Relaxed structures: Pmc21 ScAlN2(100) [wurtzite (11-20)] on P-4m2 HgCdTe2(100) [zincblende (110)]

4 cells of ScAlN2(100) on 4 of HgCdTe2(100), with [01-1] along [011]; the film is strained by +4.2% and −0.7% in the plane and −1.3% along its normal. The learned potential PET-MAD placed the film on the substrate, for up to three pairs of terminations. DFT then relaxed up to 6 Å on each side of the interface, with the rest of the substrate held and the rest of the film rigid, and the same atoms of each slab alone.

The strained slab of Pmc21 ScAlN2(100) [wurtzite (11-20)] alone (48 Al, 96 N and 48 Sc atoms), relaxed in r2SCAN+rVV10:
192
Lattice="4.6089 6.5552 0 -13.8267 6.5552 0 0 0 32" pbc="T T F"
Sc 0.812 3.393 7.004
Sc -3.577 4.72 7.02
Sc 2.184 6.359 7.02
Sc -6.101 6.671 7.004
Sc -10.49 7.997 7.02
Sc -0.34 8.31 7.004
Sc -4.729 9.636 7.02
Sc -7.254 11.587 7.004
N -3.161 2.705 7.158
N 2.6 4.344 7.158
N -5.588 4.668 7.166
N -10.075 5.982 7.158
N 0.173 6.307 7.166
N -4.314 7.621 7.158
N -12.502 7.946 7.166
N -6.741 9.585 7.166
N -0.435 3.608 8.596
N -2.601 5.602 8.598
N -7.348 6.886 8.596
N 3.16 7.241 8.598
N -1.587 8.525 8.596
N -9.515 8.88 8.598
N -3.753 10.519 8.598
N -8.501 11.802 8.596
Al -2.009 2.495 8.651
Al -6.477 3.87 8.653
Al -0.716 5.509 8.653
Al -8.922 5.773 8.651
Al -13.39 7.148 8.653
Al -3.161 7.412 8.651
Al -7.629 8.787 8.653
Al -10.074 10.689 8.651
N -3.003 2.671 10.307
Sc 0.797 3.377 10.263
N 2.758 4.31 10.307
N -5.676 4.519 10.305
Sc -3.527 4.753 10.273
N -9.916 5.949 10.307
N 0.085 6.158 10.305
Sc 2.234 6.391 10.273
Sc -6.116 6.655 10.263
N -4.155 7.587 10.307
N -12.59 7.797 10.305
Sc -10.44 8.03 10.273
Sc -0.355 8.294 10.263
N -6.829 9.436 10.305
Sc -4.679 9.669 10.273
Sc -7.269 11.571 10.263
Al -1.969 2.479 11.916
N -0.411 3.571 11.917
Al -6.481 3.82 11.917
Al -0.719 5.459 11.917
N -2.59 5.593 11.917
Al -8.882 5.757 11.916
N -7.325 6.849 11.917
Al -13.394 7.098 11.917
N 3.171 7.232 11.917
Al -3.121 7.396 11.916
N -1.564 8.488 11.917
Al -7.633 8.736 11.917
N -9.503 8.871 11.917
N -3.742 10.509 11.917
Al -10.034 10.673 11.916
N -8.477 11.765 11.917
N -2.991 2.659 13.555
Sc 0.807 3.358 13.557
N 2.77 4.298 13.555
N -5.661 4.488 13.556
Sc -3.516 4.737 13.556
N -9.905 5.936 13.555
N 0.1 6.127 13.556
Sc 2.245 6.376 13.556
Sc -6.106 6.636 13.557
N -4.144 7.575 13.555
N -12.575 7.766 13.556
Sc -10.429 8.015 13.556
Sc -0.345 8.275 13.557
N -6.814 9.405 13.556
Sc -4.668 9.654 13.556
Sc -7.258 11.552 13.557
Al -1.969 2.479 15.194
N -0.411 3.571 15.195
Al -6.481 3.82 15.195
Al -0.719 5.459 15.195
N -2.59 5.593 15.195
Al -8.882 5.757 15.194
N -7.325 6.849 15.195
Al -13.394 7.098 15.195
N 3.171 7.232 15.195
Al -3.121 7.396 15.194
N -1.564 8.488 15.195
Al -7.633 8.736 15.195
N -9.503 8.871 15.195
N -3.742 10.509 15.195
Al -10.034 10.673 15.194
N -8.477 11.765 15.195
N -2.991 2.659 16.834
Sc 0.807 3.358 16.836
N 2.77 4.298 16.834
N -5.661 4.488 16.835
Sc -3.516 4.737 16.834
N -9.905 5.936 16.834
N 0.1 6.127 16.835
Sc 2.245 6.376 16.834
Sc -6.106 6.636 16.836
N -4.144 7.575 16.834
N -12.575 7.766 16.835
Sc -10.429 8.015 16.834
Sc -0.345 8.275 16.836
N -6.814 9.405 16.835
Sc -4.668 9.654 16.834
Sc -7.258 11.552 16.836
Al -1.969 2.479 18.473
N -0.411 3.571 18.474
Al -6.481 3.82 18.474
Al -0.719 5.459 18.474
N -2.59 5.593 18.474
Al -8.882 5.757 18.473
N -7.325 6.849 18.474
Al -13.394 7.098 18.474
N 3.171 7.232 18.474
Al -3.121 7.396 18.473
N -1.564 8.488 18.474
Al -7.633 8.736 18.474
N -9.503 8.871 18.474
N -3.742 10.509 18.474
Al -10.034 10.673 18.473
N -8.477 11.765 18.474
N -2.991 2.659 20.112
Sc 0.807 3.358 20.114
N 2.77 4.298 20.112
N -5.661 4.488 20.113
Sc -3.516 4.737 20.113
N -9.905 5.936 20.112
N 0.1 6.127 20.113
Sc 2.245 6.376 20.113
Sc -6.106 6.636 20.114
N -4.144 7.575 20.112
N -12.575 7.766 20.113
Sc -10.429 8.015 20.113
Sc -0.345 8.275 20.114
N -6.814 9.405 20.113
Sc -4.668 9.654 20.113
Sc -7.258 11.552 20.114
Al -1.957 2.484 21.712
Al -6.488 3.817 21.715
Al -0.727 5.456 21.715
Al -8.871 5.762 21.712
Al -13.401 7.095 21.715
Al -3.11 7.401 21.712
Al -7.64 8.734 21.715
Al -10.023 10.678 21.712
N -0.398 3.577 21.763
N -2.599 5.583 21.771
N -7.311 6.855 21.763
N 3.162 7.222 21.771
N -1.55 8.493 21.763
N -9.513 8.861 21.771
N -3.752 10.5 21.771
N -8.463 11.771 21.763
N -2.989 2.692 23.342
N 2.772 4.33 23.342
N -9.902 5.969 23.342
N -4.141 7.608 23.342
Sc 0.841 3.368 23.433
N -5.69 4.508 23.359
Sc -3.557 4.744 23.447
N 0.072 6.146 23.359
Sc 2.204 6.382 23.447
Sc -6.072 6.646 23.433
N -12.603 7.785 23.359
Sc -10.47 8.021 23.447
Sc -0.311 8.285 23.433
N -6.842 9.424 23.359
Sc -4.709 9.66 23.447
Sc -7.224 11.562 23.433
Al 0.236 0.391 24.704
Al -1.738 2.466 24.696
Al -6.677 3.669 24.704
Al -0.916 5.308 24.704
Al -8.651 5.744 24.696
Al -2.89 7.383 24.696
Al -7.83 8.585 24.704
Al -9.804 10.66 24.696
N -1.488 0.731 25.017
N -0.398 3.619 24.988
N -8.402 4.008 25.017
N -2.641 5.647 25.017
N -7.311 6.897 24.988
N -1.55 8.536 24.988
N -9.554 8.925 25.017
N -8.464 11.813 24.988

The interface (48 Al, 20 Cd, 20 Hg, 96 N, 48 Sc and 40 Te atoms), relaxed in r2SCAN+rVV10:
272
Lattice="4.6089 6.5552 0 -13.8267 6.5552 0 0 0 56" pbc="T T F"
Te 0.003 1.51 7.342
Te -9.214 8.066 7.342
Te -4.606 8.066 7.342
Te 0.003 8.066 7.342
Cd -2.302 2.846 8.162
Cd -11.519 9.401 8.162
Cd -6.91 9.401 8.162
Cd -2.302 9.401 8.162
Hg 0.003 0.12 9.765
Hg -9.215 6.675 9.765
Hg -4.606 6.675 9.765
Hg 0.003 6.675 9.765
Te -6.912 4.975 9.933
Te -2.304 4.975 9.933
Te 2.305 4.975 9.933
Te -6.912 11.53 9.933
Te 0 1.646 12.187
Cd -6.913 3.278 12.187
Cd -2.304 3.278 12.187
Cd 2.304 3.278 12.187
Te -9.218 8.201 12.187
Te -4.609 8.201 12.187
Te 0 8.201 12.187
Cd -6.913 9.833 12.187
Hg 0 0 14.492
Te -6.913 4.909 14.492
Te -2.304 4.909 14.492
Te 2.304 4.909 14.492
Hg -9.218 6.555 14.492
Hg -4.609 6.555 14.492
Hg 0 6.555 14.492
Te -6.913 11.464 14.492
Te 0 1.646 16.796
Cd -6.913 3.278 16.796
Cd -2.304 3.278 16.796
Cd 2.304 3.278 16.796
Te -9.218 8.201 16.796
Te -4.609 8.201 16.796
Te 0 8.201 16.796
Cd -6.913 9.833 16.796
Hg 0 0 19.1
Te -6.913 4.909 19.1
Te -2.304 4.909 19.1
Te 2.304 4.909 19.1
Hg -9.218 6.555 19.1
Hg -4.609 6.555 19.1
Hg 0 6.555 19.1
Te -6.913 11.464 19.1
Te 0 1.646 21.405
Cd -6.913 3.278 21.405
Cd -2.304 3.278 21.405
Cd 2.304 3.278 21.405
Te -9.218 8.201 21.405
Te -4.609 8.201 21.405
Te 0 8.201 21.405
Cd -6.913 9.833 21.405
Hg 0 0 23.709
Te -6.913 4.909 23.709
Te -2.304 4.909 23.709
Te 2.304 4.909 23.709
Hg -9.218 6.555 23.709
Hg -4.609 6.555 23.709
Hg 0 6.555 23.709
Te -6.913 11.464 23.709
Te -0.294 2.049 25.741
Cd -2.508 9.508 25.806
Cd -6.905 9.755 25.944
Cd 2.14 3.431 26.11
Te -0.055 8.05 26.147
Te -9.366 8.296 26.113
Cd -2.743 3.667 26.216
Te -4.778 7.953 26.162
Hg -13.459 6.51 27.289
Hg -4.753 5.138 27.506
Te -7.55 4.93 27.707
Te -6.835 11.55 28.179
Te 2.643 4.999 28.325
Hg 0.55 7.21 28.691
Hg -8.853 7.516 28.683
Te -2.292 4.221 29.106
Sc -0.672 1.686 30.631
Sc -5.02 3.462 30.577
Sc 0.808 4.56 30.613
Sc -7.585 5.077 30.587
Sc -11.883 6.765 30.597
Sc -1.892 6.957 30.622
Sc -8.711 10.406 30.576
N -8.104 7.186 30.651
Sc -6.188 8.165 30.667
N 1.292 2.188 30.835
N 0.207 6.792 30.782
N -1.098 3.773 30.885
N -5.646 5.374 30.946
N -2.17 8.954 30.852
N -9.045 12.438 30.944
N -6.791 10.03 31.042
N -9.69 9.328 32.142
N -3.818 3.075 32.202
N -2.761 5.978 32.216
N -10.694 6.384 32.211
Al -9.164 7.52 32.238
N -1.677 1.067 32.283
Al -2.251 4.157 32.344
N -8.574 4.351 32.252
N 1.975 4.721 32.259
Al 1.071 7.741 32.272
N -4.911 7.985 32.251
Al -3.363 9.124 32.314
Al -11.547 9.384 32.336
Al -5.835 11.021 32.318
Al 3.532 5.842 32.367
Al -4.656 6.106 32.351
Sc -0.68 1.944 33.901
Sc -5.032 3.314 33.888
N -1.213 4.017 33.944
Sc 0.738 4.971 33.905
Sc -7.607 5.238 33.879
Sc -11.933 6.569 33.884
Sc -1.858 6.868 33.898
N 0.282 7.098 33.918
N -8.124 7.348 33.872
Sc -6.157 8.291 33.894
Sc -8.751 10.116 33.867
N 1.469 2.162 33.955
N -5.451 5.441 33.978
N -2.369 8.938 33.956
N -6.619 10.41 33.98
N -9.284 12.197 33.971
N -1.623 1.115 35.548
N -3.802 3.136 35.548
Al -2.245 4.228 35.547
N -8.537 4.392 35.548
N 1.959 4.775 35.548
Al 3.517 5.867 35.547
N -2.776 6.031 35.548
Al -4.646 6.165 35.548
N -10.715 6.414 35.548
Al -9.158 7.506 35.547
Al 1.115 7.804 35.548
N -4.954 8.053 35.548
Al -3.397 9.145 35.547
N -9.689 9.309 35.548
Al -11.559 9.443 35.548
Al -5.798 11.081 35.548
Sc -0.697 1.97 37.187
N 1.448 2.219 37.187
Sc -5.021 3.349 37.188
N -1.222 4.049 37.186
Sc 0.74 4.988 37.188
Sc -7.611 5.248 37.187
N -5.465 5.497 37.187
Sc -11.934 6.627 37.188
Sc -1.85 6.887 37.187
N 0.296 7.136 37.187
N -8.135 7.327 37.186
Sc -6.173 8.266 37.188
N -2.374 8.965 37.186
Sc -8.763 10.164 37.187
N -6.618 10.413 37.187
N -9.288 12.243 37.186
N -1.623 1.115 38.826
N -3.802 3.136 38.826
Al -2.245 4.228 38.825
N -8.537 4.392 38.826
N 1.959 4.775 38.826
Al 3.517 5.867 38.825
N -2.776 6.031 38.826
Al -4.646 6.165 38.826
N -10.715 6.414 38.826
Al -9.158 7.506 38.825
Al 1.115 7.804 38.826
N -4.954 8.053 38.826
Al -3.397 9.145 38.825
N -9.689 9.309 38.826
Al -11.559 9.443 38.826
Al -5.798 11.081 38.826
Sc -0.697 1.97 40.465
N 1.448 2.219 40.466
Sc -5.021 3.349 40.467
N -1.222 4.049 40.465
Sc 0.74 4.988 40.467
Sc -7.611 5.248 40.465
N -5.465 5.497 40.466
Sc -11.934 6.627 40.467
Sc -1.85 6.887 40.465
N 0.296 7.136 40.466
N -8.135 7.327 40.465
Sc -6.173 8.266 40.467
N -2.374 8.965 40.465
Sc -8.763 10.164 40.465
N -6.618 10.413 40.466
N -9.288 12.243 40.465
N -1.623 1.115 42.105
N -3.802 3.136 42.105
Al -2.245 4.228 42.104
N -8.537 4.392 42.105
N 1.959 4.775 42.105
Al 3.517 5.867 42.104
N -2.776 6.031 42.105
Al -4.646 6.165 42.105
N -10.715 6.414 42.105
Al -9.158 7.506 42.104
Al 1.115 7.804 42.105
N -4.954 8.053 42.105
Al -3.397 9.145 42.104
N -9.689 9.309 42.105
Al -11.559 9.443 42.105
Al -5.798 11.081 42.105
Sc -0.697 1.97 43.743
N 1.448 2.219 43.744
Sc -5.021 3.349 43.745
N -1.222 4.049 43.743
Sc 0.74 4.988 43.745
Sc -7.611 5.248 43.743
N -5.465 5.497 43.744
Sc -11.934 6.627 43.745
Sc -1.85 6.887 43.743
N 0.296 7.136 43.744
N -8.135 7.327 43.743
Sc -6.173 8.266 43.745
N -2.374 8.965 43.743
Sc -8.763 10.164 43.743
N -6.618 10.413 43.744
N -9.288 12.243 43.743
Al -2.256 4.223 45.343
Al 3.505 5.862 45.343
Al -4.639 6.168 45.346
Al -9.169 7.501 45.343
Al 1.122 7.807 45.346
Al -3.408 9.14 45.343
Al -11.552 9.445 45.346
Al -5.791 11.084 45.346
N -1.614 1.124 45.402
N -3.815 3.131 45.394
N -8.527 4.402 45.402
N 1.946 4.769 45.394
N -2.766 6.041 45.402
N -10.729 6.408 45.394
N -4.968 8.047 45.394
N -9.68 9.318 45.402
N 1.476 2.2 46.99
N -1.224 4.016 46.973
N -5.437 5.478 46.99
N 0.324 7.116 46.99
N -8.138 7.294 46.973
N -2.377 8.932 46.973
N -6.589 10.394 46.99
N -9.29 12.21 46.973
Sc -0.657 1.964 47.078
Sc -5.055 3.339 47.064
Sc 0.706 4.978 47.064
Sc -7.57 5.242 47.078
Sc -11.968 6.617 47.064
Sc -1.809 6.88 47.078
Sc -6.207 8.256 47.064
Sc -8.722 10.158 47.078
Al -2.475 4.241 48.327
Al 3.286 5.88 48.327
Al -4.449 6.316 48.335
Al -9.389 7.519 48.327
Al 1.312 7.955 48.335
Al -3.628 9.158 48.327
Al -11.363 9.594 48.335
Al -5.601 11.233 48.335
N -1.573 1.06 48.648
N -3.815 3.088 48.619
N -8.486 4.338 48.648
N 1.946 4.727 48.619
N -2.725 5.977 48.648
N -10.729 6.366 48.619
N -4.967 8.005 48.619
N -9.638 9.254 48.648

The interface (48 Al, 20 Cd, 20 Hg, 96 N, 48 Sc and 40 Te atoms), relaxed in r2SCAN+rVV10:
272
Lattice="4.6089 6.5552 0 -13.8267 6.5552 0 0 0 56" pbc="T T F"
Te -6.916 4.779 7.487
Te -2.307 4.779 7.487
Te 2.302 4.779 7.487
Te -6.916 11.334 7.487
Hg -9.219 6.106 8.286
Hg -4.61 6.105 8.286
Hg -0.001 6.105 8.286
Hg -9.219 12.661 8.286
Cd -6.911 3.359 9.928
Cd -2.302 3.359 9.928
Cd 2.307 3.359 9.928
Cd -6.911 9.914 9.928
Te 0.002 1.704 10.03
Te -9.216 8.259 10.03
Te -4.607 8.259 10.03
Te 0.002 8.259 10.03
Hg 0 0 12.31
Te -6.913 4.909 12.31
Te -2.304 4.909 12.31
Te 2.304 4.909 12.31
Hg -9.218 6.555 12.31
Hg -4.609 6.555 12.31
Hg 0 6.555 12.31
Te -6.913 11.464 12.31
Te 0 1.646 14.614
Cd -6.913 3.278 14.614
Cd -2.304 3.278 14.614
Cd 2.304 3.278 14.614
Te -9.218 8.201 14.614
Te -4.609 8.201 14.614
Te 0 8.201 14.614
Cd -6.913 9.833 14.614
Hg 0 0 16.919
Te -6.913 4.909 16.919
Te -2.304 4.909 16.919
Te 2.304 4.909 16.919
Hg -9.218 6.555 16.919
Hg -4.609 6.555 16.919
Hg 0 6.555 16.919
Te -6.913 11.464 16.919
Te 0 1.646 19.223
Cd -6.913 3.278 19.223
Cd -2.304 3.278 19.223
Cd 2.304 3.278 19.223
Te -9.218 8.201 19.223
Te -4.609 8.201 19.223
Te 0 8.201 19.223
Cd -6.913 9.833 19.223
Hg 0 0 21.528
Te -6.913 4.909 21.528
Te -2.304 4.909 21.528
Te 2.304 4.909 21.528
Hg -9.218 6.555 21.528
Hg -4.609 6.555 21.528
Hg 0 6.555 21.528
Te -6.913 11.464 21.528
Te 0 1.646 23.832
Cd -6.913 3.278 23.832
Cd -2.304 3.278 23.832
Cd 2.304 3.278 23.832
Te -9.218 8.201 23.832
Te -4.609 8.201 23.832
Te 0 8.201 23.832
Cd -6.913 9.833 23.832
Hg -9.37 5.979 25.661
Te 2.613 5.267 25.928
Hg -0.039 6.145 25.853
Te -6.723 5.135 26.003
Te -2.438 4.751 26.268
Hg -4.237 6.831 26.323
Te -7.135 11.19 26.294
Hg -13.3 6.906 26.352
Te 0.362 2.618 27.923
Te -9.928 7.734 27.964
Te -4.661 8.942 28.08
Cd -2.404 2.507 28.234
Cd -6.473 3.507 28.199
Te -0.227 7.816 28.229
Cd -7.356 8.61 28.247
Cd -10.747 10.364 28.235
N -6.709 3.556 30.434
N -10.088 10.583 30.372
Al -0.157 2.058 30.537
N -1.994 2.361 30.475
N -8.882 5.598 30.528
N -13.607 6.834 30.54
N -7.842 8.576 30.502
N -0.843 5.141 30.551
Al -1.253 6.913 30.619
N -3.034 7.151 30.592
Al -9.277 7.357 30.57
Al -3.536 8.884 30.606
Al -7.187 5.258 30.842
Al 3.476 5.756 30.837
Al -8.338 10.279 30.812
Al -2.24 4.1 30.891
Sc -5.438 3.264 32.047
Sc -9.837 4.699 32.045
Sc -11.001 9.594 32.031
Sc -2.902 1.426 32.066
N 0.74 2.779 32.112
Sc 0.345 4.943 32.105
N -6.191 6.105 32.147
Sc -4.027 6.333 32.087
Sc -12.356 6.676 32.071
N -10.393 7.596 32.104
Sc -6.577 8.224 32.064
N -4.658 9.174 32.124
N -3.529 4.242 32.2
N 2.255 5.925 32.184
N -0.394 7.728 32.154
N -7.379 11.076 32.161
N -1.953 2.246 33.737
N -6.662 3.518 33.712
N -8.876 5.524 33.729
Al -9.377 7.351 33.745
N -7.811 8.446 33.726
N -10.034 10.433 33.697
Al -0.084 2.117 33.761
Al -2.47 4.058 33.809
N -0.916 5.145 33.754
Al -6.999 5.399 33.781
Al 3.298 5.708 33.795
N -13.585 6.795 33.755
Al -1.234 7.035 33.764
N -3.101 7.169 33.766
Al -3.62 8.979 33.757
Al -8.152 10.324 33.783
Sc -2.877 1.411 35.384
N 0.739 2.8 35.384
Sc -5.467 3.309 35.385
N -3.505 4.248 35.383
Sc -9.79 4.688 35.384
Sc 0.294 4.948 35.385
N 2.256 5.887 35.383
N -6.175 6.078 35.384
Sc -4.029 6.327 35.384
Sc -12.38 6.587 35.385
N -10.418 7.526 35.383
N -0.413 7.717 35.384
Sc -6.619 8.226 35.385
N -4.657 9.165 35.383
Sc -10.943 9.605 35.384
N -7.327 10.994 35.384
Al -0.08 2.132 37.023
N -1.951 2.266 37.023
N -6.686 3.522 37.023
Al -2.482 4.069 37.023
N -0.925 5.161 37.023
Al -6.994 5.41 37.023
N -8.864 5.544 37.023
Al 3.279 5.708 37.023
N -13.599 6.8 37.023
Al -1.233 7.049 37.023
N -3.103 7.183 37.023
Al -9.395 7.347 37.023
N -7.838 8.439 37.023
Al -3.634 8.986 37.023
Al -8.146 10.326 37.023
N -10.017 10.46 37.023
Sc -2.877 1.411 38.662
N 0.739 2.8 38.663
Sc -5.467 3.309 38.664
N -3.505 4.248 38.662
Sc -9.79 4.688 38.662
Sc 0.294 4.948 38.664
N 2.256 5.887 38.662
N -6.175 6.078 38.663
Sc -4.029 6.327 38.662
Sc -12.38 6.587 38.664
N -10.418 7.526 38.662
N -0.413 7.717 38.663
Sc -6.619 8.226 38.664
N -4.657 9.165 38.662
Sc -10.943 9.605 38.662
N -7.327 10.994 38.663
Al -0.08 2.132 40.302
N -1.951 2.266 40.302
N -6.686 3.522 40.302
Al -2.482 4.069 40.301
N -0.925 5.161 40.302
Al -6.994 5.41 40.302
N -8.864 5.544 40.302
Al 3.279 5.708 40.301
N -13.599 6.8 40.302
Al -1.233 7.049 40.302
N -3.103 7.183 40.302
Al -9.395 7.347 40.301
N -7.838 8.439 40.302
Al -3.634 8.986 40.301
Al -8.146 10.326 40.302
N -10.017 10.46 40.302
Sc -2.877 1.411 41.941
N 0.739 2.8 41.941
Sc -5.467 3.309 41.942
N -3.505 4.248 41.94
Sc -9.79 4.688 41.941
Sc 0.294 4.948 41.942
N 2.256 5.887 41.94
N -6.175 6.078 41.941
Sc -4.029 6.327 41.941
Sc -12.38 6.587 41.942
N -10.418 7.526 41.94
N -0.413 7.717 41.941
Sc -6.619 8.226 41.942
N -4.657 9.165 41.94
Sc -10.943 9.605 41.941
N -7.327 10.994 41.941
Al -0.08 2.132 43.58
N -1.951 2.266 43.58
N -6.686 3.522 43.58
Al -2.482 4.069 43.58
N -0.925 5.161 43.58
Al -6.994 5.41 43.58
N -8.864 5.544 43.58
Al 3.279 5.708 43.58
N -13.599 6.8 43.58
Al -1.233 7.049 43.58
N -3.103 7.183 43.58
Al -9.395 7.347 43.58
N -7.838 8.439 43.58
Al -3.634 8.986 43.58
Al -8.146 10.326 43.58
N -10.017 10.46 43.58
Sc -2.885 1.42 45.217
N 0.726 2.823 45.19
Sc -5.477 3.321 45.23
N -3.515 4.253 45.187
Sc -9.798 4.698 45.217
Sc 0.284 4.96 45.23
N 2.247 5.892 45.187
N -6.188 6.101 45.19
Sc -4.037 6.336 45.217
Sc -12.391 6.598 45.23
N -10.428 7.53 45.187
N -0.427 7.74 45.19
Sc -6.63 8.237 45.23
N -4.667 9.169 45.187
Sc -10.951 9.614 45.217
N -7.34 11.017 45.19
Al -0.072 2.193 46.855
N -1.964 2.275 46.903
N -6.706 3.561 46.908
Al -2.528 4.089 46.855
N -0.945 5.2 46.908
Al -6.985 5.47 46.855
N -8.877 5.553 46.903
Al 3.233 5.728 46.855
N -13.619 6.839 46.908
Al -1.224 7.109 46.855
N -3.116 7.192 46.903
Al -9.441 7.366 46.855
N -7.858 8.478 46.908
Al -3.68 9.005 46.855
Al -8.137 10.387 46.855
N -10.029 10.469 46.903
N 0.808 2.972 48.349
N -6.105 6.249 48.349
N -0.344 7.888 48.349
N -7.257 11.166 48.349
N -3.664 4.289 48.355
N 2.097 5.928 48.355
N -10.577 7.566 48.355
N -4.816 9.205 48.355
Sc -2.939 1.399 48.499
Sc -5.461 3.352 48.517
Sc -9.853 4.676 48.499
Sc 0.3 4.991 48.517
Sc -4.091 6.315 48.499
Sc -12.374 6.63 48.517
Sc -6.613 8.268 48.517
Sc -11.005 9.592 48.499

The strained slab of Pmc21 ScAlN2(100) [wurtzite (11-20)] alone (48 Al, 96 N and 48 Sc atoms), relaxed in r2SCAN+rVV10:
192
Lattice="4.6089 6.5552 0 -13.8267 6.5552 0 0 0 32" pbc="T T F"
N -2.003 2.308 6.981
N -6.678 3.559 7.012
N -0.917 5.198 7.012
N -8.917 5.586 6.981
N -13.592 6.836 7.012
N -3.156 7.225 6.981
N -7.831 8.475 7.012
N -10.069 10.503 6.981
Al -0.274 1.976 7.272
Al -2.263 4.046 7.285
Al -7.188 5.253 7.272
Al 3.498 5.684 7.285
Al -1.427 6.892 7.272
Al -9.176 7.323 7.285
Al -3.415 8.962 7.285
Al -8.34 10.169 7.272
Sc -2.927 1.411 8.548
Sc -9.841 4.688 8.548
Sc -4.08 6.327 8.548
Sc -10.993 9.605 8.548
N 0.704 2.814 8.639
Sc -5.435 3.317 8.565
Sc 0.326 4.955 8.565
N -6.209 6.091 8.639
Sc -12.349 6.594 8.565
N -0.448 7.73 8.639
Sc -6.588 8.233 8.565
N -7.362 11.008 8.639
N -3.507 4.274 8.655
N 2.254 5.913 8.655
N -10.42 7.551 8.655
N -4.659 9.19 8.655
N -1.969 2.237 10.234
N -6.673 3.51 10.244
N -0.912 5.149 10.244
N -8.883 5.514 10.234
N -13.586 6.788 10.244
N -3.122 7.153 10.234
N -7.825 8.426 10.244
N -10.035 10.431 10.234
Al -0.095 2.113 10.279
Al -2.473 4.06 10.282
Al -7.009 5.391 10.279
Al 3.288 5.699 10.282
Al -1.248 7.03 10.279
Al -9.386 7.338 10.282
Al -3.625 8.976 10.282
Al -8.161 10.307 10.279
Sc -2.884 1.402 11.886
N 0.732 2.792 11.887
Sc -5.473 3.301 11.888
N -3.511 4.24 11.886
Sc -9.797 4.68 11.886
Sc 0.288 4.94 11.888
N 2.25 5.879 11.886
N -6.181 6.07 11.887
Sc -4.036 6.319 11.886
Sc -12.387 6.578 11.888
N -10.425 7.518 11.886
N -0.42 7.708 11.887
Sc -6.626 8.217 11.888
N -4.663 9.156 11.886
Sc -10.949 9.596 11.886
N -7.333 10.986 11.887
Al -0.087 2.124 13.526
N -1.958 2.258 13.526
N -6.692 3.514 13.526
Al -2.489 4.061 13.525
N -0.931 5.153 13.526
Al -7 5.401 13.526
N -8.871 5.535 13.526
Al 3.273 5.699 13.525
N -13.606 6.791 13.526
Al -1.239 7.04 13.526
N -3.11 7.174 13.526
Al -9.402 7.338 13.525
N -7.845 8.43 13.526
Al -3.641 8.977 13.525
Al -8.152 10.318 13.526
N -10.023 10.452 13.526
Sc -2.884 1.402 15.165
N 0.732 2.792 15.165
Sc -5.473 3.301 15.166
N -3.511 4.24 15.164
Sc -9.797 4.68 15.165
Sc 0.288 4.94 15.166
N 2.25 5.879 15.164
N -6.181 6.07 15.165
Sc -4.036 6.319 15.165
Sc -12.387 6.578 15.166
N -10.425 7.518 15.164
N -0.42 7.708 15.165
Sc -6.626 8.217 15.166
N -4.663 9.156 15.164
Sc -10.949 9.596 15.165
N -7.333 10.986 15.165
Al -0.087 2.124 16.804
N -1.958 2.258 16.804
N -6.692 3.514 16.804
Al -2.489 4.061 16.803
N -0.931 5.153 16.804
Al -7 5.401 16.804
N -8.871 5.535 16.804
Al 3.273 5.699 16.803
N -13.606 6.791 16.804
Al -1.239 7.04 16.804
N -3.11 7.174 16.804
Al -9.402 7.338 16.803
N -7.845 8.43 16.804
Al -3.641 8.977 16.803
Al -8.152 10.318 16.804
N -10.023 10.452 16.804
Sc -2.884 1.402 18.443
N 0.732 2.792 18.444
Sc -5.473 3.301 18.445
N -3.511 4.24 18.442
Sc -9.797 4.68 18.443
Sc 0.288 4.94 18.445
N 2.25 5.879 18.442
N -6.181 6.07 18.444
Sc -4.036 6.319 18.443
Sc -12.387 6.578 18.445
N -10.425 7.518 18.442
N -0.42 7.708 18.444
Sc -6.626 8.217 18.445
N -4.663 9.156 18.442
Sc -10.949 9.596 18.443
N -7.333 10.986 18.444
Al -0.087 2.124 20.083
N -1.958 2.258 20.083
N -6.692 3.514 20.083
Al -2.489 4.061 20.082
N -0.931 5.153 20.083
Al -7 5.401 20.083
N -8.871 5.535 20.083
Al 3.273 5.699 20.082
N -13.606 6.791 20.083
Al -1.239 7.04 20.083
N -3.11 7.174 20.083
Al -9.402 7.338 20.082
N -7.845 8.43 20.083
Al -3.641 8.977 20.082
Al -8.152 10.318 20.083
N -10.023 10.452 20.083
Sc -2.892 1.412 21.719
N 0.719 2.815 21.692
Sc -5.484 3.312 21.732
N -3.521 4.244 21.689
Sc -9.805 4.689 21.719
Sc 0.277 4.951 21.732
N 2.24 5.883 21.689
N -6.194 6.092 21.692
Sc -4.044 6.328 21.719
Sc -12.397 6.59 21.732
N -10.434 7.522 21.689
N -0.433 7.731 21.692
Sc -6.636 8.229 21.732
N -4.673 9.161 21.689
Sc -10.957 9.605 21.719
N -7.346 11.009 21.692
Al -0.078 2.184 23.358
N -1.97 2.267 23.405
N -6.713 3.553 23.411
Al -2.534 4.08 23.357
N -0.951 5.192 23.411
N -8.884 5.544 23.405
Al -6.992 5.462 23.358
Al 3.227 5.719 23.357
N -13.626 6.83 23.411
Al -1.231 7.101 23.358
N -3.123 7.183 23.405
Al -9.448 7.358 23.357
N -7.865 8.469 23.411
Al -3.687 8.997 23.357
Al -8.144 10.378 23.358
N -10.036 10.461 23.405
N 0.802 2.963 24.852
N -3.671 4.28 24.857
N 2.091 5.919 24.857
N -6.112 6.241 24.852
N -10.584 7.558 24.857
N -0.351 7.88 24.852
N -4.823 9.197 24.857
N -7.264 11.158 24.852
Sc -5.467 3.344 25.019
Sc 0.294 4.982 25.019
Sc -4.098 6.306 25.001
Sc -12.38 6.621 25.019
Sc 1.663 7.945 25.001
Sc -6.619 8.26 25.019
Sc -11.011 9.584 25.001
Sc -5.25 11.223 25.001
